Relaxed structures from a DFT study of Sn on Ga's site at the intrinsic stacking fault on (111) in GaSb (F-43m)

They can include metastable forms and reference structures, such as a clean host or a free molecule. Learned potentials proposed many of the starting structures, and made any amorphous part.

A guest at one site (Ga95Sb96Sn, charge +1), relaxed in r2SCAN:
192
Lattice="13.009 -7.5107 0 0 15.0215 0 0 0 28.3559" pbc="T T T"
Ga 10.836 -3.702 0.002
Ga 4.385 -0.021 0.003
Ga 10.797 3.724 0.003
Ga 2.174 3.81 0.003
Ga 8.624 7.489 0.002
Ga 2.212 11.236 0.003
Sb 6.503 -3.754 2.644
Sb 8.672 0 2.645
Sb 6.506 3.757 2.644
Sb 0 7.509 2.644
Sb 4.336 7.511 2.645
Sb 10.831 -3.749 2.65
Sb 4.346 0.005 2.651
Sb 10.84 3.744 2.651
Sb 2.178 3.762 2.65
Sb 8.662 7.516 2.65
Sb 2.169 11.255 2.651
Sb 0 0 2.799
Ga 8.666 -5.003 3.539
Ga 6.512 -1.255 3.538
Ga 10.84 -1.244 3.538
Ga 4.344 2.508 3.539
Ga 8.666 2.499 3.538
Ga 2.169 6.267 3.538
Ga 6.498 6.256 3.538
Ga 0 10.007 3.539
Ga 4.343 10.01 3.538
Ga 2.213 -1.277 3.559
Ga 0 2.556 3.558
Ga 10.796 6.233 3.558
Sb 8.67 -5.006 6.189
Sb 2.175 -1.256 6.205
Sb 6.506 -1.252 6.188
Sb 10.84 -1.25 6.188
Sb 0 2.511 6.205
Sb 4.338 2.505 6.189
Sb 8.672 2.502 6.188
Sb 2.169 6.26 6.188
Sb 6.503 6.259 6.188
Sb 10.834 6.255 6.205
Sb 0 10.012 6.189
Sb 4.337 10.013 6.188
Ga 10.837 -6.256 7.074
Ga 4.346 -2.509 7.08
Ga 8.674 -2.502 7.073
Ga 2.173 1.255 7.074
Ga 6.505 1.251 7.073
Ga 10.84 1.252 7.073
Ga 0 5.018 7.08
Ga 4.336 5.009 7.073
Ga 8.664 5.002 7.08
Ga 2.17 8.763 7.073
Ga 6.504 8.762 7.073
Ga 0 12.513 7.074
Sb 10.84 -6.258 9.723
Sb 4.338 -2.505 9.727
Sb 8.673 -2.503 9.722
Sb 2.168 1.252 9.724
Sb 6.504 1.252 9.722
Sb 10.84 1.252 9.722
Sb 0 5.01 9.727
Sb 4.336 5.008 9.722
Sb 8.67 5.006 9.727
Sb 2.168 8.763 9.722
Sb 6.504 8.763 9.722
Sb 0 12.517 9.724
Ga 6.507 -3.756 10.61
Ga 10.841 -3.754 10.608
Ga 0 0 10.608
Ga 4.338 0.001 10.609
Ga 8.673 0 10.608
Ga 2.169 3.757 10.609
Ga 6.502 3.755 10.61
Ga 10.841 3.755 10.609
Ga 0 7.514 10.61
Ga 4.337 7.511 10.608
Ga 8.672 7.511 10.608
Ga 2.169 11.266 10.609
Sb 6.505 -3.756 13.277
Sb 10.84 -3.755 13.275
Sb -0.001 0 13.275
Sb 4.336 0.001 13.276
Sb 8.672 0 13.275
Sb 2.168 3.756 13.275
Sb 6.503 3.755 13.277
Sb 10.84 3.755 13.275
Sb -0.001 7.512 13.277
Sb 4.336 7.511 13.275
Sb 8.672 7.511 13.275
Sb 2.167 11.266 13.276
Ga 10.839 -6.259 14.163
Ga 4.335 -2.504 14.162
Ga 8.672 -2.503 14.164
Ga 13.008 -2.504 14.162
Ga 2.167 1.252 14.164
Ga 6.503 1.251 14.164
Ga 10.839 1.252 14.164
Ga 4.335 5.007 14.164
Ga 8.671 5.007 14.162
Ga 13.008 5.007 14.164
Ga 2.167 8.762 14.164
Ga 6.503 8.762 14.164
Sb 10.841 -6.258 16.831
Sb 4.336 -2.502 16.83
Sb 8.673 -2.502 16.832
Sb 2.169 1.253 16.832
Sb 6.505 1.253 16.832
Sb 10.841 1.253 16.832
Sb 0.001 5.008 16.829
Sb 4.337 5.009 16.832
Sb 8.674 5.009 16.83
Sb 2.169 8.763 16.832
Sb 6.505 8.764 16.832
Sb 0.001 12.519 16.832
Ga 6.504 -3.753 17.712
Ga 10.842 -3.753 17.713
Ga 0.001 0.002 17.713
Ga 4.338 0.001 17.713
Ga 8.674 0.001 17.715
Ga 2.169 3.757 17.713
Ga 6.507 3.758 17.712
Ga 10.842 3.757 17.713
Ga 0.001 7.511 17.712
Ga 4.338 7.512 17.715
Ga 8.674 7.512 17.713
Ga 2.17 11.268 17.714
Sb 6.5 -3.752 20.365
Sb 10.839 -3.753 20.367
Sb 0 0.001 20.368
Sb 4.338 0.001 20.367
Sb 8.672 0.001 20.369
Sb 2.169 3.758 20.367
Sb 6.508 3.758 20.365
Sb 10.84 3.754 20.367
Sb 0 7.507 20.365
Sb 4.336 7.512 20.369
Sb 8.671 7.512 20.367
Sb 2.169 11.265 20.367
Ga 8.669 -5.004 21.237
Ga 2.17 -1.251 21.24
Ga 6.505 -1.251 21.247
Ga 10.841 -1.25 21.247
Ga 0 2.506 21.24
Ga 4.341 2.507 21.237
Ga 8.673 2.504 21.248
Ga 2.169 6.261 21.247
Ga 6.504 6.26 21.247
Ga 10.84 6.259 21.24
Ga 0 10.011 21.238
Ga 4.337 10.015 21.248
Sb 8.659 -4.999 23.894
Sb 2.178 -1.257 23.9
Sb 6.506 -1.251 23.905
Sb 10.839 -1.25 23.905
Sb 0 2.516 23.9
Sb 4.349 2.512 23.894
Sb 8.671 2.502 23.905
Sb 2.169 6.261 23.905
Sb 6.502 6.26 23.905
Sb 10.831 6.254 23.9
Sb 0 10 23.895
Sb 4.337 10.013 23.905
Ga 10.834 -6.254 24.737
Ga 2.175 1.256 24.738
Ga 0 12.511 24.738
Ga 4.345 -2.508 24.789
Ga 8.674 -2.5 24.79
Ga 6.507 1.25 24.791
Ga 10.837 1.252 24.791
Ga 0 5.018 24.788
Ga 4.335 5.011 24.791
Ga 8.664 5.003 24.788
Ga 2.172 8.763 24.791
Ga 6.503 8.761 24.791
Sb 10.715 -6.186 27.4
Sb 4.345 -2.508 27.445
Sb 8.661 -2.493 27.448
Sb 10.837 1.236 27.448
Sb 2.294 1.325 27.401
Sb 6.519 1.257 27.448
Sb 0 5.018 27.445
Sb 4.348 5.018 27.448
Sb 8.664 5.002 27.445
Sb 2.171 8.748 27.448
Sb 6.489 8.768 27.448
Sb 0 12.372 27.401
Ga 6.509 -3.757 28.349
Sn 0 0 28.343
Ga 8.673 0 28.349
Ga 6.501 3.754 28.349
Ga 0 7.516 28.349
Ga 4.337 7.511 28.349
